Relaxed structures: Nb15In

One point defect at a time was put into Nb15In: In-on-Nb antisite (site 2 of 4); Nb vacancy (site 4 of 4); O interstitial. The perfect cell has 32 atoms. Its lattice was held, and the atoms relaxed.

A neutral In-on-Nb antisite (site 2 of 4) in Nb15In (Pm-3m), 32-atom cell, relaxed in r2SCAN:
{"group": "I4/mmm", "cell": {"a": 9.381, "c": 13.266}, "sites": [["In", "2a", 0, 0, 0], ["In", "4e", 0, 0, 0.2601], ["Nb", "2b", 0, 0, 0.5], ["Nb", "4c", 0, 0.5, 0], ["Nb", "4d", 0, 0.5, 0.25], ["Nb", "8f", 0.25, 0.25, 0.25], ["Nb", "8h", 0.2477, 0.2477, 0], ["Nb", "16n", 0, 0.2548, 0.1274], ["Nb", "16n", 0, 0.2608, 0.3794]]}

A neutral In-on-Nb antisite (site 2 of 4) in Nb15In (Pm-3m), 32-atom cell, relaxed in PBEsol:
{"group": "I4/mmm", "cell": {"a": 9.293, "c": 13.142}, "sites": [["In", "2a", 0, 0, 0], ["In", "4e", 0, 0, 0.2593], ["Nb", "2b", 0, 0, 0.5], ["Nb", "4c", 0, 0.5, 0], ["Nb", "4d", 0, 0.5, 0.25], ["Nb", "8f", 0.25, 0.25, 0.25], ["Nb", "8h", 0.2473, 0.2473, 0], ["Nb", "16n", 0, 0.2554, 0.127], ["Nb", "16n", 0, 0.2607, 0.3792]]}

A neutral Nb vacancy (site 4 of 4) in Nb15In (Pm-3m), 32-atom cell, relaxed in r2SCAN:
{"group": "R3m", "cell": {"a": 9.381, "c": 22.978}, "sites": [["In", "3a", 0, 0, 0.2468], ["In", "3a", 0, 0, 0.7506], ["Nb", "3a", 0, 0, 0.0065], ["Nb", "3a", 0, 0, 0.378], ["Nb", "3a", 0, 0, 0.4985], ["Nb", "3a", 0, 0, 0.622], ["Nb", "3a", 0, 0, 0.8776], ["Nb", "9b", 0.0038, 0.5019, 0.0006], ["Nb", "9b", 0.0059, 0.503, 0.1263], ["Nb", "9b", 0.0069, 0.5034, 0.7515], ["Nb", "9b", 0.0093, 0.5047, 0.6252], ["Nb", "9b", 0.1675, 0.335, 0.7057], ["Nb", "9b", 0.1697, 0.3395, 0.5825], ["Nb", "9b", 0.1717, 0.3434, 0.8322], ["Nb", "9b", 0.173, 0.346, 0.2086]]}

A neutral Nb vacancy (site 4 of 4) in Nb15In (Pm-3m), 32-atom cell, relaxed in PBEsol:
{"group": "R3m", "cell": {"a": 9.293, "c": 22.762}, "sites": [["In", "3a", 0, 0, 0.2455], ["In", "3a", 0, 0, 0.7507], ["Nb", "3a", 0, 0, 0.0061], ["Nb", "3a", 0, 0, 0.3775], ["Nb", "3a", 0, 0, 0.4988], ["Nb", "3a", 0, 0, 0.6223], ["Nb", "3a", 0, 0, 0.8776], ["Nb", "9b", 0.0031, 0.5015, 0.0006], ["Nb", "9b", 0.0062, 0.5031, 0.7512], ["Nb", "9b", 0.0066, 0.5033, 0.1263], ["Nb", "9b", 0.0083, 0.5041, 0.6253], ["Nb", "9b", 0.1684, 0.3367, 0.7062], ["Nb", "9b", 0.1694, 0.3388, 0.5829], ["Nb", "9b", 0.1708, 0.3417, 0.8323], ["Nb", "9b", 0.1727, 0.3455, 0.2084]]}

A neutral O interstitial in Nb15In (Pm-3m), 32-atom cell, relaxed in r2SCAN:
{"group": "Imm2", "cell": {"a": 9.381, "b": 13.266, "c": 9.381}, "sites": [["In", "4d", 0, 0.2416, 0.4947], ["Nb", "2a", 0, 0, 0.0043], ["Nb", "2a", 0, 0, 0.4939], ["Nb", "2b", 0, 0.5, 0.5141], ["Nb", "2b", 0, 0.5, 0.9951], ["Nb", "4c", 0.2421, 0.5, 0.2528], ["Nb", "4c", 0.2423, 0.5, 0.75], ["Nb", "4d", 0, 0.1147, 0.7559], ["Nb", "4d", 0, 0.1206, 0.2422], ["Nb", "4d", 0, 0.2451, 0.0066], ["Nb", "4d", 0, 0.3459, 0.7579], ["Nb", "4d", 0, 0.3779, 0.2523], ["Nb", "8e", 0.2406, 0.3783, 0.0018], ["Nb", "8e", 0.2452, 0.2537, 0.2539], ["Nb", "8e", 0.2489, 0.1238, 0.0044], ["O", "2b", 0, 0.5, 0.7538]]}

A neutral O interstitial in Nb15In (Pm-3m), 32-atom cell, relaxed in PBEsol:
{"group": "Imm2", "cell": {"a": 9.293, "b": 13.142, "c": 9.293}, "sites": [["In", "4d", 0, 0.2417, 0.4944], ["Nb", "2a", 0, 0, 0.0039], ["Nb", "2a", 0, 0, 0.4944], ["Nb", "2b", 0, 0.5, 0.5136], ["Nb", "2b", 0, 0.5, 0.9953], ["Nb", "4c", 0.2425, 0.5, 0.2527], ["Nb", "4c", 0.2426, 0.5, 0.7503], ["Nb", "4d", 0, 0.1149, 0.756], ["Nb", "4d", 0, 0.1205, 0.2421], ["Nb", "4d", 0, 0.2451, 0.0065], ["Nb", "4d", 0, 0.3458, 0.7578], ["Nb", "4d", 0, 0.3781, 0.2522], ["Nb", "8e", 0.2406, 0.3782, 0.0018], ["Nb", "8e", 0.2448, 0.2537, 0.2541], ["Nb", "8e", 0.249, 0.1237, 0.0045], ["O", "2b", 0, 0.5, 0.7535]]}
